Relaxed point defects in Ge2GaSe2Al (R3m)

Each is one defect in a periodic cell, named by the atoms that it adds and removes. Nearby atoms may have rearranged, and its site needn't be the most stable one. Unless it was free, the lattice is the bulk crystal's, which may come from another functional.

Se in place of one Ga atom (Al8Ga7Ge16Se17, charge -2, atomic moments summing to 0.6 μB), relaxed in r2SCAN+rVV10:
48
Lattice="1.9314 -10.0358 0 -9.6569 -3.3453 0 0 -4.4604 -11.2036" pbc="T T T"
Se 0.008 -8.981 -9.709
Se -3.858 -15.588 -9.601
Se -7.678 -8.905 -9.638
Se -1.964 -5.548 -9.59
Se -7.72 -15.62 -9.541
Se -5.76 -12.257 -9.538
Se -1.934 -12.271 -9.542
Se -3.856 -8.871 -9.505
Al 0.021 -6.739 -8.704
Al -7.727 -13.364 -8.526
Al -3.842 -13.399 -8.457
Al -0.012 -13.378 -8.48
Al -5.787 -10.014 -8.495
Al -1.895 -10.023 -8.498
Al -7.691 -6.699 -8.52
Al -3.874 -6.642 -8.468
Ge 0.015 -6.796 -6.286
Ge -7.723 -13.368 -6.072
Ge -5.789 -10.029 -6.059
Ge -7.664 -6.686 -6.075
Ge -3.84 -13.432 -5.999
Ge -1.9 -10.039 -6.033
Ge -3.856 -6.671 -6.026
Ge -1.957 -3.327 -6.037
Ge 0.03 -4.561 -5.447
Ge -3.851 -11.17 -5.196
Ge -7.732 -11.132 -5.177
Ge -1.892 -7.781 -5.189
Ge -5.82 -14.511 -5.137
Ge 0.035 -11.141 -5.101
Ge -5.767 -7.814 -5.114
Ge -3.825 -4.475 -5.048
Se -0.218 -5.057 -3.167
Ga -3.86 -11.12 -2.78
Ga -1.711 -7.399 -2.777
Ga -7.686 -11.077 -2.726
Ga 0.064 -11.089 -2.66
Ga -5.727 -7.833 -2.678
Ga -7.881 -4.488 -2.706
Ga -3.86 -4.507 -2.601
Se -3.731 -8.933 -1.788
Se -5.744 -12.264 -1.714
Se 0.01 -8.787 -1.662
Se -5.926 -5.562 -1.685
Se -3.86 -2.191 -1.673
Se -7.479 -8.999 -1.506
Se -0.045 -1.978 -1.45
Se -2.514 -5.818 -1.142

Se in place of one Al atom (Al7Ga8Ge16Se17, charge -1), relaxed in r2SCAN+rVV10:
48
Lattice="1.9314 -10.0358 0 -9.6569 -3.3453 0 0 -4.4604 -11.2036" pbc="T T T"
Se -7.468 -15.263 -9.652
Se -2.115 -12.156 -9.69
Se -5.856 -12.136 -9.574
Se -7.813 -8.869 -9.551
Se -3.982 -8.895 -9.576
Se -2.074 -5.902 -9.605
Se -3.889 -15.594 -9.487
Se -0.036 -8.911 -9.507
Al -3.864 -13.274 -8.609
Al -2.031 -10.086 -8.6
Al -7.718 -13.231 -8.477
Al -5.868 -9.969 -8.513
Al -3.968 -6.744 -8.463
Al -0.084 -6.665 -8.496
Al -7.837 -6.634 -8.492
Se 0.692 -13.717 -8.403
Ge -3.885 -13.353 -6.135
Ge -1.961 -10.032 -6.125
Ge -7.699 -13.343 -6.038
Ge -5.814 -10.019 -6.049
Ge -7.732 -6.696 -6.033
Ge -3.872 -6.726 -6.025
Ge -0.003 -6.693 -6.031
Ge -1.829 -3.388 -5.993
Ge -3.874 -4.453 -5.268
Ge -5.775 -14.495 -5.171
Ge -3.868 -11.148 -5.183
Ge 0 -11.132 -5.249
Ge -7.724 -11.133 -5.121
Ge -5.807 -7.809 -5.124
Ge -1.924 -7.83 -5.149
Ge 0.068 -4.504 -5.055
Ga -3.872 -11.154 -2.763
Ga -0.005 -11.176 -2.803
Ga -7.719 -4.459 -2.754
Ga -3.834 -4.449 -2.824
Ga -7.729 -11.153 -2.704
Ga -5.799 -7.828 -2.709
Ga -1.932 -7.838 -2.725
Ga 0.019 -4.486 -2.66
Se -5.759 -5.561 -1.675
Se -3.855 -2.247 -1.674
Se -5.78 -12.279 -1.622
Se -3.863 -8.951 -1.611
Se 0.007 -8.971 -1.629
Se -7.715 -8.937 -1.554
Se -1.948 -5.588 -1.638
Se 0 -2.225 -1.639

Se in place of one Al atom (Al7Ga8Ge16Se17, charge -3), relaxed in r2SCAN+rVV10:
48
Lattice="1.9314 -10.0358 0 -9.6569 -3.3453 0 0 -4.4604 -11.2036" pbc="T T T"
Se -2.557 -11.882 -10.299
Se -7.461 -15.564 -9.715
Se -1.816 -5.787 -9.665
Se -3.665 -15.572 -9.532
Se 0.076 -9.096 -9.506
Se -7.684 -8.94 -9.48
Se -5.786 -12.281 -9.369
Se -3.822 -8.922 -9.337
Al -3.445 -13.282 -8.592
Al -0.022 -6.809 -8.593
Al -7.631 -6.59 -8.634
Al -7.647 -13.545 -8.522
Al -1.741 -10.494 -8.538
Al -5.749 -10.052 -8.475
Al -3.68 -6.669 -8.529
Se -0.828 -12.874 -7.999
Ge -7.689 -6.646 -6.169
Ge -3.869 -13.37 -6.135
Ge -1.923 -10.027 -6.088
Ge -0.001 -6.729 -6.119
Ge -3.831 -6.645 -6.053
Ge -7.755 -13.436 -6.038
Ge -5.797 -10.042 -6.018
Ge -2.042 -3.279 -5.773
Ge 0.032 -4.454 -5.323
Ge -5.773 -14.493 -5.177
Ge -7.735 -11.182 -5.171
Ge -3.838 -11.165 -5.18
Ge -5.787 -7.78 -5.21
Ge -1.924 -7.809 -5.158
Ge -0.033 -11.062 -4.99
Ge -3.972 -4.472 -5.042
Ga 0.029 -4.434 -2.899
Ga -3.862 -11.202 -2.78
Ga -5.814 -7.782 -2.789
Ga -7.688 -4.498 -2.755
Ga -7.762 -11.181 -2.745
Ga -1.929 -7.813 -2.737
Ga -3.935 -4.46 -2.656
Ga -0.013 -11.099 -2.6
Se -5.793 -12.301 -1.655
Se -3.907 -8.965 -1.713
Se -7.743 -8.912 -1.699
Se -1.894 -5.516 -1.735
Se 0.034 -2.269 -1.654
Se -3.89 -2.231 -1.553
Se -0.01 -8.873 -1.506
Se -5.82 -5.62 -1.524

Se in place of one Al atom (Al7Ga8Ge16Se17, charge -2, atomic moments summing to 0.6 μB), relaxed in r2SCAN+rVV10:
48
Lattice="1.9314 -10.0358 0 -9.6569 -3.3453 0 0 -4.4604 -11.2036" pbc="T T T"
Se -7.398 -15.27 -9.935
Se -2.055 -5.984 -9.92
Se -2.079 -12.189 -9.645
Se -5.866 -12.14 -9.523
Se -7.837 -8.868 -9.529
Se -3.992 -8.917 -9.53
Se -0.045 -8.885 -9.46
Se -3.947 -15.612 -9.41
Al -7.749 -13.374 -8.582
Al -3.864 -13.297 -8.606
Al -2.011 -10.092 -8.6
Al -3.876 -6.666 -8.592
Al -5.893 -9.966 -8.494
Al -8.081 -6.644 -8.477
Al -0.204 -6.512 -8.523
Se -1.225 -3.68 -8.075
Ge -7.707 -13.398 -6.106
Ge -3.863 -13.358 -6.123
Ge -1.943 -10.036 -6.114
Ge -3.822 -6.694 -6.117
Ge -5.81 -10.017 -6.045
Ge -7.746 -6.696 -6.032
Ge -0.014 -6.671 -6.048
Ge -1.8 -3.39 -5.787
Ge -5.771 -14.493 -5.179
Ge -7.734 -11.167 -5.195
Ge -3.861 -11.146 -5.185
Ge 0.009 -11.111 -5.172
Ge -5.769 -7.776 -5.198
Ge -1.922 -7.821 -5.156
Ge -3.871 -4.47 -5.214
Ge 0.121 -4.531 -4.949
Ga -7.732 -11.16 -2.763
Ga -3.879 -11.148 -2.774
Ga -5.775 -7.805 -2.768
Ga -7.71 -4.46 -2.769
Ga -3.866 -4.467 -2.783
Ga 0 -11.14 -2.742
Ga -1.93 -7.812 -2.729
Ga 0.061 -4.501 -2.579
Se -5.788 -12.28 -1.655
Se -3.88 -2.24 -1.673
Se -7.644 -8.951 -1.575
Se -3.859 -8.935 -1.628
Se 0.009 -8.923 -1.607
Se -5.784 -5.579 -1.639
Se -1.951 -5.579 -1.6
Se 0.028 -2.215 -1.621

Se in place of one Ge atom (Al8Ga8Ge15Se17, charge -2), loosely relaxed in r2SCAN+rVV10:
48
Lattice="1.9314 -10.0358 0 -9.6569 -3.3453 0 0 -4.4604 -11.2036" pbc="T T T"
Se -1.835 -5.784 -10.002
Se -2.011 -12.125 -9.732
Se -7.658 -15.571 -9.577
Se -3.821 -15.575 -9.511
Se -5.831 -12.259 -9.47
Se -7.671 -8.89 -9.521
Se 0.015 -8.911 -9.49
Se -3.838 -8.838 -9.406
Al -0.058 -13.483 -9.196
Al -3.806 -13.345 -8.534
Al -0.016 -6.618 -8.49
Al -7.766 -13.389 -8.375
Al -5.746 -10.008 -8.44
Al -1.924 -9.994 -8.401
Al -7.684 -6.69 -8.43
Al -3.681 -6.376 -8.347
Se -2.417 -4.436 -7.122
Ge -3.894 -13.304 -6.085
Ge -5.889 -10.137 -5.999
Ge -7.815 -6.705 -5.981
Ge -0.038 -6.513 -6.002
Ge -7.914 -13.564 -5.914
Ge -1.772 -10.101 -5.94
Ge -3.997 -6.844 -5.937
Ge -5.791 -14.477 -5.18
Ge -7.871 -11.236 -5.161
Ge -3.834 -11.087 -5.175
Ge -1.909 -7.805 -5.172
Ge -3.991 -4.508 -5.186
Ge -0.058 -11.734 -5.114
Ge -5.95 -7.923 -5.083
Ge -0.285 -4.197 -5.114
Ga -3.818 -11.186 -2.756
Ga 0.087 -11.15 -2.759
Ga -7.672 -4.493 -2.754
Ga 0.206 -4.484 -2.753
Ga -7.713 -11.163 -2.717
Ga -5.802 -7.875 -2.669
Ga -1.873 -7.781 -2.741
Ga -3.712 -4.423 -2.744
Se -5.688 -5.593 -1.69
Se -5.747 -12.292 -1.645
Se -3.806 -8.944 -1.643
Se -1.842 -5.555 -1.619
Se -3.838 -2.246 -1.608
Se 0.133 -2.242 -1.572
Se -7.63 -9.016 -1.455
Se 0.032 -8.901 -1.548

Se in place of one Ge atom (Al8Ga8Ge15Se17, charge -4), loosely relaxed in r2SCAN+rVV10:
48
Lattice="1.9314 -10.0358 0 -9.6569 -3.3453 0 0 -4.4604 -11.2036" pbc="T T T"
Se -1.89 -6.031 -9.964
Se -2.046 -12.175 -9.673
Se 0.059 -8.896 -9.607
Se -7.676 -15.722 -9.54
Se -3.826 -15.611 -9.476
Se -7.705 -8.917 -9.493
Se -5.896 -12.324 -9.433
Se -3.914 -8.931 -9.429
Al -3.841 -13.342 -8.553
Al -0.097 -6.662 -8.552
Al -5.797 -10.088 -8.468
Al -1.85 -10.026 -8.5
Al -3.685 -6.548 -8.455
Al -7.947 -13.563 -8.406
Al -7.713 -6.688 -8.439
Al -0.128 -12.238 -7.918
Se -2.509 -4.484 -7.229
Ge -3.861 -13.322 -6.096
Ge -5.893 -10.153 -6.019
Ge -1.789 -10.009 -6.026
Ge -4.02 -6.891 -6.004
Ge -7.841 -6.688 -5.979
Ge -0.063 -6.5 -6.04
Ge -7.874 -13.445 -5.948
Ge -0.018 -11.622 -5.323
Ge -3.928 -4.571 -5.276
Ge -5.793 -14.443 -5.189
Ge -3.807 -11.079 -5.214
Ge -1.928 -7.774 -5.151
Ge -7.872 -11.173 -5.117
Ge -5.97 -7.944 -5.106
Ge -0.329 -4.196 -5.101
Ga 0.137 -11.206 -2.861
Ga -3.789 -11.207 -2.8
Ga -7.637 -4.498 -2.775
Ga -3.611 -4.453 -2.836
Ga 0.252 -4.511 -2.755
Ga -7.702 -11.16 -2.687
Ga -5.759 -7.909 -2.693
Ga -1.818 -7.803 -2.733
Se -5.613 -5.6 -1.759
Se -5.714 -12.295 -1.65
Se -3.763 -8.974 -1.653
Se -3.815 -2.291 -1.67
Se 0.057 -8.951 -1.569
Se -1.811 -5.586 -1.597
Se 0.173 -2.249 -1.577
Se -7.577 -9.019 -1.418

Se in place of one Ge atom (Al8Ga8Ge15Se17, charge +1, atomic moments summing to 0.5 μB), relaxed in r2SCAN+rVV10:
48
Lattice="1.9314 -10.0358 0 -9.6569 -3.3453 0 0 -4.4604 -11.2036" pbc="T T T"
Se -7.724 -15.609 -9.617
Se -3.87 -15.617 -9.6
Se -5.793 -12.273 -9.597
Se -1.928 -12.277 -9.565
Se -7.727 -8.926 -9.597
Se -3.866 -8.926 -9.594
Se -0.007 -8.926 -9.594
Se -1.941 -5.59 -9.604
Al 0.024 -13.399 -8.621
Al -7.729 -6.704 -8.55
Al 0.007 -6.696 -8.55
Al -7.722 -13.382 -8.55
Al -3.874 -13.402 -8.529
Al -5.792 -10.048 -8.533
Al -1.932 -10.032 -8.532
Al -3.876 -6.705 -8.542
Ge -7.7 -13.408 -6.094
Ge -3.867 -13.399 -6.068
Ge -5.813 -10.063 -6.076
Ge -1.955 -10.071 -6.074
Ge -3.866 -6.752 -6.086
Ge -0.02 -6.751 -6.096
Ge -7.714 -6.692 -6.094
Se -1.928 -3.38 -6.11
Ge -5.79 -14.525 -5.155
Ge -7.731 -11.18 -5.169
Ge -3.877 -11.18 -5.166
Ge -5.81 -7.848 -5.165
Ge -1.936 -7.845 -5.16
Ge 0.021 -11.049 -5.12
Ge -3.978 -4.592 -5.095
Ge 0.12 -4.567 -5.132
Ga -7.728 -11.21 -2.741
Ga -3.865 -11.197 -2.739
Ga 0.011 -11.22 -2.696
Ga -5.794 -7.852 -2.737
Ga -1.931 -7.869 -2.734
Ga -7.718 -4.505 -2.728
Ga -3.862 -4.513 -2.676
Ga -0.019 -4.501 -2.696
Se -5.786 -12.316 -1.631
Se -7.722 -8.979 -1.642
Se -3.858 -8.974 -1.631
Se 0.005 -8.972 -1.62
Se -5.808 -5.641 -1.602
Se -1.925 -5.64 -1.615
Se -3.853 -2.282 -1.627
Se 0.012 -2.285 -1.611

Se in place of one Ge atom (Al8Ga8Ge15Se17, charge -1, atomic moments summing to 0.6 μB), loosely relaxed in r2SCAN+rVV10:
48
Lattice="1.9314 -10.0358 0 -9.6569 -3.3453 0 0 -4.4604 -11.2036" pbc="T T T"
Se -1.832 -5.739 -9.976
Se -2.023 -12.135 -9.76
Se -7.674 -15.576 -9.575
Se -3.792 -15.59 -9.507
Se -5.817 -12.246 -9.502
Se -7.672 -8.885 -9.534
Se 0.029 -8.884 -9.497
Se -3.816 -8.857 -9.397
Al -0.079 -13.456 -9.156
Al -3.813 -13.352 -8.547
Al -7.678 -6.68 -8.459
Al -0.012 -6.6 -8.509
Al -7.741 -13.374 -8.418
Al -5.747 -10.007 -8.45
Al -1.893 -10.018 -8.434
Al -3.667 -6.41 -8.353
Se -2.48 -4.413 -7.069
Ge -3.884 -13.324 -6.091
Ge -7.864 -13.492 -5.96
Ge -5.882 -10.162 -6.006
Ge -1.737 -10.2 -5.97
Ge -3.998 -6.94 -5.96
Ge -7.814 -6.66 -6.01
Ge -0.097 -6.488 -6.013
Ge -5.788 -14.445 -5.172
Ge -3.826 -11.118 -5.154
Ge -1.897 -7.875 -5.16
Ge -4.057 -4.626 -5.169
Ge 0.107 -11.686 -5.088
Ge -7.894 -11.187 -5.148
Ge -5.989 -7.948 -5.089
Ge -0.264 -4.144 -5.095
Ga -7.719 -11.151 -2.712
Ga -3.826 -11.18 -2.736
Ga 0.089 -11.194 -2.701
Ga -5.799 -7.863 -2.68
Ga -1.881 -7.802 -2.73
Ga -7.658 -4.464 -2.744
Ga -3.719 -4.418 -2.742
Ga 0.126 -4.439 -2.708
Se -5.679 -5.58 -1.692
Se -5.759 -12.273 -1.63
Se -3.817 -8.941 -1.635
Se 0.03 -8.936 -1.572
Se -1.867 -5.569 -1.614
Se -3.835 -2.251 -1.593
Se -7.678 -8.973 -1.504
Se 0.145 -2.22 -1.541

Se in place of one Ge atom (Al8Ga8Ge15Se17, charge -3, atomic moments summing to 0.5 μB), loosely relaxed in r2SCAN+rVV10:
48
Lattice="1.9314 -10.0358 0 -9.6569 -3.3453 0 0 -4.4604 -11.2036" pbc="T T T"
Se -1.887 -6.014 -9.972
Se -1.942 -12.144 -9.585
Se -3.843 -15.598 -9.497
Se -5.797 -12.265 -9.511
Se -7.721 -8.894 -9.514
Se -3.928 -8.905 -9.5
Se 0.079 -8.916 -9.534
Se -7.739 -15.652 -9.394
Al -3.783 -13.349 -8.533
Al -5.8 -10.038 -8.482
Al -1.929 -9.951 -8.505
Al -0.106 -6.646 -8.547
Al -3.7 -6.547 -8.478
Al -7.729 -13.408 -8.433
Al -7.699 -6.691 -8.402
Al -0.102 -12.362 -7.846
Se -2.529 -4.564 -7.194
Ge -3.846 -13.327 -6.082
Ge -7.811 -13.389 -5.982
Ge -5.888 -10.145 -6.032
Ge -1.825 -9.991 -6.037
Ge -4.046 -6.933 -6.025
Ge -7.834 -6.696 -5.95
Ge -0.082 -6.483 -6.04
Ge 0.016 -11.533 -5.422
Ge -3.966 -4.636 -5.252
Ge -5.776 -14.444 -5.188
Ge -3.818 -11.087 -5.203
Ge -1.943 -7.762 -5.152
Ge -7.872 -11.138 -5.127
Ge -5.973 -7.959 -5.078
Ge -0.336 -4.185 -5.098
Ga 0.114 -11.285 -2.915
Ga -3.803 -11.205 -2.786
Ga -7.65 -4.498 -2.776
Ga -3.646 -4.504 -2.817
Ga 0.214 -4.541 -2.756
Ga -7.701 -11.179 -2.701
Ga -5.764 -7.927 -2.668
Ga -1.852 -7.823 -2.735
Se 0.046 -9.024 -1.662
Se -5.649 -5.616 -1.742
Se -3.804 -2.31 -1.708
Se -5.722 -12.302 -1.643
Se -3.769 -8.991 -1.618
Se -1.829 -5.614 -1.585
Se 0.142 -2.258 -1.623
Se -7.605 -9.042 -1.427

Se in place of one Ge atom (Al16Ga16Ge31Se33, charge +2), relaxed in r2SCAN+rVV10:
96
Lattice="7.7256 -4.4604 -11.2036 0 8.9207 -11.2036 7.7256 4.4604 11.2036" pbc="T T T"
Ge 7.73 2.233 -17.282
Ge 5.804 5.573 -17.282
Ge 9.66 5.577 -17.28
Ge 7.733 4.459 -16.38
Ga 5.79 1.119 -13.959
Ga 9.677 1.119 -13.961
Ga 3.87 4.439 -13.954
Ga 7.736 4.456 -13.962
Ga 5.819 7.813 -13.956
Ga 9.655 7.814 -13.958
Ga 7.724 -2.258 -13.922
Ga 1.921 7.816 -13.922
Ga 13.545 7.826 -13.919
Se 7.731 -0.018 -12.88
Se 3.861 6.695 -12.88
Se 11.609 6.699 -12.877
Se 5.804 3.342 -12.845
Se 9.666 3.344 -12.847
Se 7.737 6.686 -12.847
Se 7.721 -2.22 -9.599
Se 5.79 1.131 -9.607
Se 9.646 1.132 -9.611
Se 3.857 4.471 -9.606
Se 7.713 4.476 -9.599
Se 11.572 4.471 -9.615
Se 1.924 7.819 -9.594
Se 5.786 7.817 -9.603
Se 9.648 7.812 -9.606
Se 13.514 7.818 -9.596
Al 7.72 0.009 -8.543
Al 5.789 3.36 -8.532
Al 9.642 3.361 -8.538
Al 3.855 6.701 -8.535
Al 7.716 6.7 -8.531
Al 11.585 6.699 -8.542
Ge 3.911 0.038 -6.101
Ge 7.73 0.018 -6.088
Ge 11.547 0.057 -6.105
Ge 1.972 3.353 -6.097
Ge 5.795 3.357 -6.078
Ge 9.633 3.363 -6.084
Ge 13.456 3.359 -6.109
Ge 3.871 6.689 -6.081
Ge 7.721 6.691 -6.076
Ge 11.58 6.684 -6.087
Ge 5.811 10.004 -6.093
Ge 9.651 9.985 -6.1
Ge 5.816 -1.127 -5.172
Ge 9.651 -1.121 -5.173
Ge 3.877 2.241 -5.16
Ge 7.718 2.238 -5.176
Ge 11.553 2.257 -5.16
Ge 1.93 5.584 -5.176
Ge 5.794 5.58 -5.174
Ge 9.653 5.584 -5.176
Ge 13.527 5.588 -5.174
Ge 3.857 8.921 -5.174
Ge 7.727 8.909 -5.156
Ge 11.612 8.912 -5.171
Ga 7.73 2.236 -2.757
Ga 5.807 5.571 -2.755
Ga 9.657 5.572 -2.756
Ga 3.875 8.905 -2.755
Ga 3.894 2.241 -2.743
Ga 11.567 2.246 -2.742
Ga 7.734 8.891 -2.74
Se 1.939 1.117 -1.651
Se 7.731 11.148 -1.651
Se 5.806 1.114 -1.636
Se 9.655 1.115 -1.638
Se 13.513 1.123 -1.637
Se 3.871 4.461 -1.64
Se 7.732 4.459 -1.641
Se 11.592 4.466 -1.639
Se 5.801 7.801 -1.635
Se 9.666 7.799 -1.633
Se 3.849 2.24 1.602
Se 11.592 2.236 1.6
Se 7.718 8.938 1.601
Se 7.721 2.261 1.677
Se 5.805 5.576 1.678
Se 9.639 5.576 1.672
Al 7.725 4.471 2.643
Al 5.78 7.854 2.649
Al 1.917 1.122 2.673
Al 5.759 1.108 2.662
Al 9.685 1.104 2.655
Al 13.526 1.121 2.671
Al 3.822 4.458 2.652
Al 11.618 4.453 2.654
Al 9.653 7.85 2.659
Al 7.72 11.171 2.671
Se 7.749 4.453 5.147
Ge 5.654 3.292 6.046
Ge 9.807 3.265 6.045
Ge 7.706 6.844 6.044

Ga in place of one Ge atom (Al16Ga17Ge31Se32, charge -1), relaxed in r2SCAN+rVV10:
96
Lattice="7.7256 -4.4604 -11.2036 0 8.9207 -11.2036 7.7256 4.4604 11.2036" pbc="T T T"
Ge 7.718 2.255 -17.265
Ge 5.825 5.563 -17.26
Ge 9.633 5.575 -17.259
Ga 7.732 4.457 -16.368
Ga 7.73 -2.227 -13.961
Ga 5.799 1.127 -13.954
Ga 9.661 1.131 -13.958
Ga 3.89 4.445 -13.958
Ga 7.734 4.446 -13.978
Ga 11.571 4.445 -13.957
Ga 1.943 7.793 -13.958
Ga 5.823 7.785 -13.956
Ga 9.64 7.79 -13.954
Ga 13.517 7.794 -13.958
Se 7.731 -0.004 -12.848
Se 5.779 3.325 -12.801
Se 9.685 3.325 -12.793
Se 3.87 6.685 -12.848
Se 7.734 6.706 -12.803
Se 11.59 6.686 -12.847
Se 7.719 -2.213 -9.569
Se 5.791 1.127 -9.563
Se 9.647 1.127 -9.563
Se 3.853 4.475 -9.56
Se 7.717 4.471 -9.554
Se 11.584 4.473 -9.561
Se 1.923 7.818 -9.559
Se 5.785 7.819 -9.562
Se 9.65 7.817 -9.562
Se 13.511 7.816 -9.565
Al 7.72 0.001 -8.497
Al 5.782 3.354 -8.501
Al 9.656 3.354 -8.502
Al 3.849 6.708 -8.497
Al 7.718 6.707 -8.501
Al 11.589 6.707 -8.498
Ge 3.873 0.001 -6.054
Ge 11.59 0.006 -6.056
Ge 9.657 3.347 -6.054
Ge 1.933 3.354 -6.054
Ge 5.792 3.35 -6.053
Ge 13.519 3.353 -6.056
Ge 3.849 6.7 -6.052
Ge 7.723 6.693 -6.054
Ge 11.597 6.694 -6.052
Ge 9.667 10.031 -6.05
Ge 7.727 -0.007 -6.05
Ge 5.79 10.034 -6.05
Ge 5.79 -1.131 -5.173
Ge 9.67 -1.12 -5.171
Ge 3.855 2.23 -5.178
Ge 7.723 2.227 -5.171
Ge 11.595 2.232 -5.174
Ge 1.909 5.583 -5.175
Ge 5.783 5.584 -5.171
Ge 9.66 5.581 -5.172
Ge 13.533 5.577 -5.17
Ge 3.846 8.938 -5.174
Ge 7.727 8.93 -5.177
Ge 11.607 8.933 -5.175
Ga 3.871 2.227 -2.763
Ga 7.729 2.226 -2.756
Ga 11.591 2.229 -2.759
Ga 5.797 5.57 -2.756
Ga 9.66 5.567 -2.757
Ga 7.731 8.91 -2.761
Se 1.937 1.111 -1.656
Se 5.796 1.113 -1.656
Se 9.664 1.118 -1.653
Se 13.523 1.111 -1.656
Se 3.868 4.452 -1.653
Se 5.801 7.802 -1.655
Se 9.66 7.798 -1.656
Se 7.729 11.142 -1.652
Se 7.727 4.457 -1.645
Se 11.588 4.453 -1.648
Se 3.867 2.249 1.618
Se 7.719 2.239 1.647
Se 11.572 2.246 1.617
Se 5.785 5.586 1.637
Se 9.655 5.585 1.644
Se 7.717 8.917 1.615
Al 1.935 1.138 2.717
Al 5.782 1.129 2.704
Al 9.66 1.128 2.703
Al 13.506 1.134 2.715
Al 3.856 4.467 2.698
Al 7.72 4.473 2.697
Al 11.588 4.463 2.701
Al 5.795 7.817 2.698
Al 9.644 7.819 2.7
Al 7.718 11.146 2.716
Ge 7.732 4.46 5.144
Ge 5.797 3.349 6.034
Ge 9.662 3.345 6.034
Ge 7.726 6.691 6.03
